Relaxed structures: P3121 BeF2(10-11) on P4/nmm LaOF(100)

3 cells of BeF2(10-11) on 4 of LaOF(100), with [2-1-1-3] along [011]; the film is strained by +3.0% and +2.0% in the plane and −0.8% along its normal. The learned potential PET-MAD placed the film on the substrate, for up to three pairs of terminations. DFT then relaxed up to 6 Å on each side of the interface, with the rest of the substrate held and the rest of the film rigid, and the same atoms of each slab alone.

The interface (54 Be, 144 F, 36 La and 36 O atoms), relaxed in r2SCAN+rVV10:
270
Lattice="4.0587 5.7971 0 -12.1761 5.7971 0 0 0 50.4" pbc="T T F"
O 0.004 0.122 7.312
O -8.114 5.92 7.312
O -4.055 5.92 7.312
O 0.004 5.92 7.312
La -2.03 1.296 7.401
F -4.052 2.889 7.384
F 0.007 2.889 7.384
La -10.148 7.093 7.401
La -6.089 7.093 7.401
La -2.03 7.093 7.401
F -8.111 8.686 7.384
F -4.052 8.686 7.384
La -8.118 4.572 9.241
La -4.059 4.572 9.241
La -0.001 4.572 9.241
La -8.118 10.369 9.241
F -6.088 2.913 9.332
F -2.029 2.913 9.332
F 2.03 2.913 9.332
O -10.148 5.85 9.31
O -6.089 5.85 9.31
O -2.031 5.85 9.31
O 2.028 5.85 9.31
F -6.088 8.71 9.332
La -2.031 1.248 11.397
F -4.058 2.899 11.364
F 0 2.899 11.364
O -8.118 5.788 11.358
O -4.059 5.788 11.358
O 0 5.788 11.358
La -10.148 7.045 11.397
La -6.09 7.045 11.397
La -2.031 7.045 11.397
F -8.117 8.696 11.364
F -4.058 8.696 11.364
O -8.118 11.585 11.358
F -6.088 2.899 13.4
F -2.029 2.899 13.4
F 2.029 2.899 13.4
La -8.117 4.543 13.4
La -4.059 4.543 13.4
La 0 4.543 13.4
O -10.147 5.797 13.4
O -6.088 5.797 13.4
O -2.029 5.797 13.4
O 2.029 5.797 13.4
F -6.088 8.696 13.4
La -8.117 10.34 13.4
O 0 0 15.429
La -2.029 1.254 15.429
F -4.059 2.899 15.429
F 0 2.899 15.429
O -8.117 5.797 15.429
O -4.059 5.797 15.429
O 0 5.797 15.429
La -10.147 7.052 15.429
La -6.088 7.052 15.429
La -2.029 7.052 15.429
F -8.117 8.696 15.429
F -4.059 8.696 15.429
F -6.088 2.899 17.459
F -2.029 2.899 17.459
F 2.029 2.899 17.459
La -8.117 4.543 17.459
La -4.059 4.543 17.459
La 0 4.543 17.459
O -10.147 5.797 17.459
O -6.088 5.797 17.459
O -2.029 5.797 17.459
O 2.029 5.797 17.459
F -6.088 8.696 17.459
La -8.117 10.34 17.459
F 0.007 2.885 19.448
F -4.042 8.68 19.449
La -2.02 1.25 19.498
F -4.063 2.904 19.508
O -8.107 5.823 19.482
O -4.052 5.777 19.469
O 4.04 5.789 19.495
La -2.032 7.043 19.473
La -10.165 7.073 19.488
La -6.068 7.058 19.458
F -8.13 8.712 19.504
O 0.008 5.776 19.554
F -1.985 2.914 21.404
F -6.124 8.727 21.418
F -6.048 2.932 21.467
F 1.999 2.916 21.515
La -8.108 4.558 21.509
O -10.207 5.843 21.531
O -2.153 5.84 21.549
O -5.974 5.857 21.546
La -4.045 4.535 21.555
La -0.045 4.519 21.615
O 2.116 5.804 21.65
La -8.079 10.318 21.561
F -4.118 8.585 23.179
F -3.806 2.851 23.29
O -8.08 5.881 23.306
F -8.159 8.636 23.319
F -0.067 2.581 23.359
O -0.118 5.985 23.362
La -6.212 7.18 23.415
La -2.035 7.208 23.432
La -2.112 1.151 23.543
La -10.038 7.037 23.533
O -4.085 5.999 24.041
O -7.769 11.274 23.975
F 1.615 5.155 25.189
F -5.404 3.002 25.272
Be -7.484 10.564 25.313
Be -4.46 6.17 25.508
F -8.347 7.104 25.552
F -6.237 9.438 25.625
F -6.049 6.029 25.828
F 1.398 2.691 26.003
F -8.021 4.531 26.049
F -4.316 7.777 25.988
F -1.354 6.487 26.103
Be 2.032 4.17 26.207
Be -7.605 6.009 26.244
F -8.611 9.922 26.24
F -10.929 5.983 26.309
Be -0.846 7.985 26.373
Be -4.886 9.165 26.422
F -1.582 3.967 26.51
F -3.292 2.087 26.589
F -3.628 5.424 26.625
Be 0.795 1.528 26.836
F -0.825 1.615 26.779
Be -2.129 5.401 26.864
Be -1.937 2.594 26.983
F 1.408 4.59 27.598
F -5.452 2.645 27.703
F -7.777 6.303 27.769
F -4.861 9.142 28.069
F 1.097 1.651 28.342
F -1.803 5.536 28.372
F -2.091 3.047 28.997
Be 1.423 4.807 29.096
Be -5.44 2.969 29.182
Be -7.978 6.732 29.202
F -4.787 6.931 29.174
F -7.412 10.831 29.189
F -4.982 4.427 29.381
F 1.659 6.346 29.352
F -7.683 8.26 29.37
Be -4.35 8.416 29.35
Be -1.478 4.54 29.481
Be -10.88 6.436 29.504
F -2.8 8.467 29.648
F 0.032 4.378 29.689
F 2.524 3.994 29.777
F -9.373 6.373 29.786
Be -5.455 5.785 29.947
F -0.291 7.865 29.861
Be -8.11 9.641 29.91
Be -2.833 1.887 29.956
F -6.98 5.876 29.993
F 0.557 1.208 30.743
F -2.149 5.072 30.743
F -4.855 8.937 30.743
F -2.378 2.002 31.425
F -5.084 5.867 31.425
F -7.79 9.732 31.425
Be 0.771 1.43 32.264
F -5.293 3.517 32.333
Be -1.934 5.295 32.264
F 1.472 5.449 32.333
F -7.999 7.382 32.333
Be -4.64 9.159 32.264
F 1.219 2.903 32.509
F -8.251 4.836 32.509
F -1.487 6.768 32.509
Be -2.096 1.099 32.645
Be -4.802 4.964 32.645
Be -7.508 8.829 32.645
F -0.82 4.345 32.762
F -10.291 6.278 32.762
F -3.526 8.21 32.762
F -0.574 1.11 32.968
Be 0.711 4.278 33.019
F -3.28 4.975 32.968
Be -8.759 6.21 33.019
Be -1.994 8.143 33.019
F -5.986 8.839 32.968
F -2.857 1.668 33.862
F -5.563 5.533 33.862
F -8.269 9.398 33.862
F 0.972 4.395 34.544
F -8.498 6.327 34.544
F -1.734 8.26 34.544
Be -2.643 1.89 35.383
Be -5.348 5.755 35.383
Be -8.054 9.62 35.383
F 0.763 2.045 35.453
F -1.942 5.91 35.453
F -4.648 9.774 35.453
F -2.195 3.364 35.629
F -4.901 7.229 35.629
F -7.607 11.093 35.629
Be 1.254 3.492 35.765
Be -8.216 5.425 35.765
Be -1.452 7.357 35.765
F -1.528 0.941 35.882
F -4.234 4.806 35.882
F -6.94 8.67 35.882
Be 0.003 0.873 36.138
Be -2.703 4.738 36.138
F -6.694 5.435 36.088
F 0.07 7.367 36.088
Be -5.408 8.603 36.138
F -9.4 9.3 36.088
F 0.493 4.061 36.982
F -8.977 5.993 36.982
F -2.212 7.926 36.982
F 0.264 0.991 37.664
F -2.442 4.855 37.664
F -5.148 8.72 37.664
F -2.595 2.502 38.516
Be 0.72 4.335 38.488
Be -8.751 6.267 38.488
F -5.301 6.367 38.516
Be -1.986 8.2 38.488
F -8.007 10.232 38.516
F -5.653 3.878 38.682
F 1.112 5.81 38.682
F -8.358 7.743 38.682
Be -2.159 3.941 38.872
Be -11.629 5.873 38.872
Be -4.864 7.805 38.872
F 1.843 3.435 39.037
F -7.627 5.368 39.037
F -0.863 7.3 39.037
F -0.624 3.997 39.243
F -10.095 5.929 39.243
F -3.33 7.862 39.243
Be -6.086 5.247 39.264
Be 0.679 7.179 39.264
Be -8.791 9.112 39.264
F -0.244 0.57 40.098
F -2.95 4.435 40.098
F -5.655 8.3 40.098
F -3.047 1.501 40.747
F -5.752 5.366 40.747
F -8.458 9.231 40.747
F -5.888 2.982 41.548
F 0.876 4.915 41.548
F -8.594 6.847 41.548
Be -0.078 0.923 41.6
Be -2.784 4.788 41.6
Be -5.489 8.652 41.6
F 0.343 2.433 41.654
F -9.127 4.365 41.654
F -2.362 6.297 41.654
Be -0.079 3.839 41.803
Be -9.549 5.772 41.803
Be -2.785 7.704 41.803
F -1.52 4.033 42.142
Be -5.601 4.515 42.086
F -10.99 5.965 42.142
Be 1.163 6.447 42.086
F -4.225 7.897 42.142
Be -8.307 8.38 42.086
F -1.338 0.663 42.381
F -4.043 4.528 42.381
F -6.749 8.393 42.381
F -6.518 4.859 43.131
F 0.246 6.792 43.131
F -9.224 8.724 43.131

The strained slab of P3121 BeF2(10-11) alone (54 Be and 108 F atoms), relaxed in r2SCAN+rVV10:
162
Lattice="4.0587 5.7971 0 -12.1761 5.7971 0 0 0 32" pbc="T T F"
F -4.622 2.997 7.011
F -7.899 7.06 7.207
F -8.876 10.162 7.274
F 1.683 2.45 8.045
F -8.011 4.58 7.987
F -1.234 6.457 7.964
F -6.234 9.269 7.957
F -4.245 7.819 8.118
Be -0.645 7.93 8.146
Be -7.537 10.057 8.131
Be -7.642 6.097 8.235
F -1.606 3.92 8.253
Be 2.492 3.695 8.444
F -3.55 5.449 8.441
F -11.075 5.715 8.351
Be -4.666 6.419 8.367
Be -4.798 9.251 8.531
F -0.671 1.619 8.575
Be -1.864 2.486 8.553
F -6.037 6.004 8.631
F -3.178 1.868 8.74
Be -2.008 5.38 8.682
Be 0.879 1.366 8.777
F -8.36 9.33 9.277
F -5.435 2.705 9.425
F 1.557 4.585 9.36
F -8.308 6.455 9.631
F -4.726 9.232 10.11
F -1.793 5.459 10.213
F -11.015 7.314 10.285
Be -5.324 2.938 10.93
Be 1.516 4.827 10.906
F -1.971 3.054 11.044
Be -8.02 6.698 11.109
F -4.644 6.91 11.057
F -4.839 4.394 11.23
F 1.819 6.331 11.212
F -7.256 10.742 11.155
Be -4.219 8.409 11.324
Be -1.434 4.511 11.376
F -7.575 8.155 11.412
F 0.11 4.46 11.498
Be -10.803 6.364 11.489
F -2.675 8.472 11.527
F 2.583 3.953 11.601
F -6.882 5.764 11.59
F -0.193 7.802 11.589
Be -2.724 1.879 11.808
Be -5.362 5.731 11.803
Be -8.057 9.573 11.804
F -9.314 6.342 11.893
F 0.564 1.18 12.642
F -2.142 5.045 12.642
F -4.847 8.91 12.642
F -2.371 1.975 13.323
F -5.077 5.84 13.323
F -7.782 9.704 13.323
Be 0.779 1.403 14.162
F -5.286 3.489 14.232
Be -1.927 5.267 14.162
F 1.479 5.422 14.232
F -7.991 7.354 14.232
Be -4.633 9.132 14.162
F 1.226 2.876 14.408
F -8.244 4.808 14.408
F -1.48 6.741 14.408
Be -2.089 1.072 14.544
Be -4.795 4.937 14.544
Be -7.501 8.802 14.544
F -0.813 4.318 14.661
F -10.283 6.25 14.661
F -3.519 8.183 14.661
F -0.567 1.082 14.867
Be 0.719 4.25 14.918
F -3.273 4.947 14.867
Be -8.752 6.183 14.918
Be -1.987 8.115 14.918
F -5.979 8.812 14.867
F -2.85 1.641 15.761
F -5.556 5.505 15.761
F -8.261 9.37 15.761
F 0.979 4.368 16.443
F -8.491 6.3 16.443
F -1.726 8.232 16.443
Be -2.635 1.863 17.282
Be -5.341 5.728 17.282
Be -8.047 9.592 17.282
F 0.771 2.018 17.352
F -1.935 5.882 17.352
F -4.641 9.747 17.352
F -2.188 3.337 17.527
F -4.894 7.201 17.527
F -7.599 11.066 17.527
Be 1.261 3.465 17.663
Be -8.209 5.397 17.663
Be -1.444 7.33 17.663
F -1.521 0.913 17.781
F -4.227 4.778 17.781
F -6.933 8.643 17.781
Be 0.01 0.846 18.037
Be -2.695 4.711 18.037
F -6.687 5.408 17.987
F 0.078 7.34 17.987
Be -5.401 8.576 18.037
F -9.393 9.272 17.987
F 0.501 4.033 18.881
F -8.97 5.966 18.881
F -2.205 7.898 18.881
F 0.271 0.963 19.563
F -2.434 4.828 19.563
F -5.14 8.693 19.563
F -2.588 2.475 20.414
Be 0.727 4.308 20.386
Be -8.743 6.24 20.386
F -5.294 6.34 20.414
Be -1.979 8.172 20.386
F -8 10.205 20.414
F -5.645 3.85 20.581
F 1.119 5.783 20.581
F -8.351 7.715 20.581
Be -2.151 3.913 20.77
Be -11.621 5.846 20.77
Be -4.857 7.778 20.77
F 1.851 3.408 20.936
F -7.62 5.34 20.936
F -0.855 7.273 20.936
F -0.617 3.969 21.142
F -10.087 5.902 21.142
F -3.323 7.834 21.142
Be -6.078 5.219 21.163
Be 0.686 7.152 21.163
Be -8.784 9.084 21.163
F -0.237 0.543 21.997
F -2.942 4.408 21.997
F -5.648 8.273 21.997
F -3.039 1.474 22.646
F -5.745 5.339 22.646
F -8.451 9.203 22.646
F -5.881 2.955 23.447
F 0.884 4.887 23.447
F -8.587 6.82 23.447
Be -0.071 0.895 23.499
Be -2.776 4.76 23.499
Be -5.482 8.625 23.499
F 0.351 2.405 23.553
F -2.355 6.27 23.553
F -5.061 10.135 23.553
Be -0.072 3.812 23.702
Be -9.542 5.744 23.702
Be -2.778 7.677 23.702
F -1.512 4.005 24.041
Be -5.594 4.487 23.985
F -10.982 5.938 24.041
Be 1.171 6.42 23.985
F -4.218 7.87 24.041
Be -8.3 8.352 23.985
F -1.33 0.636 24.28
F -4.036 4.501 24.28
F -6.742 8.366 24.28
F -6.511 4.832 25.029
F 0.254 6.764 25.029
F -9.217 8.697 25.029
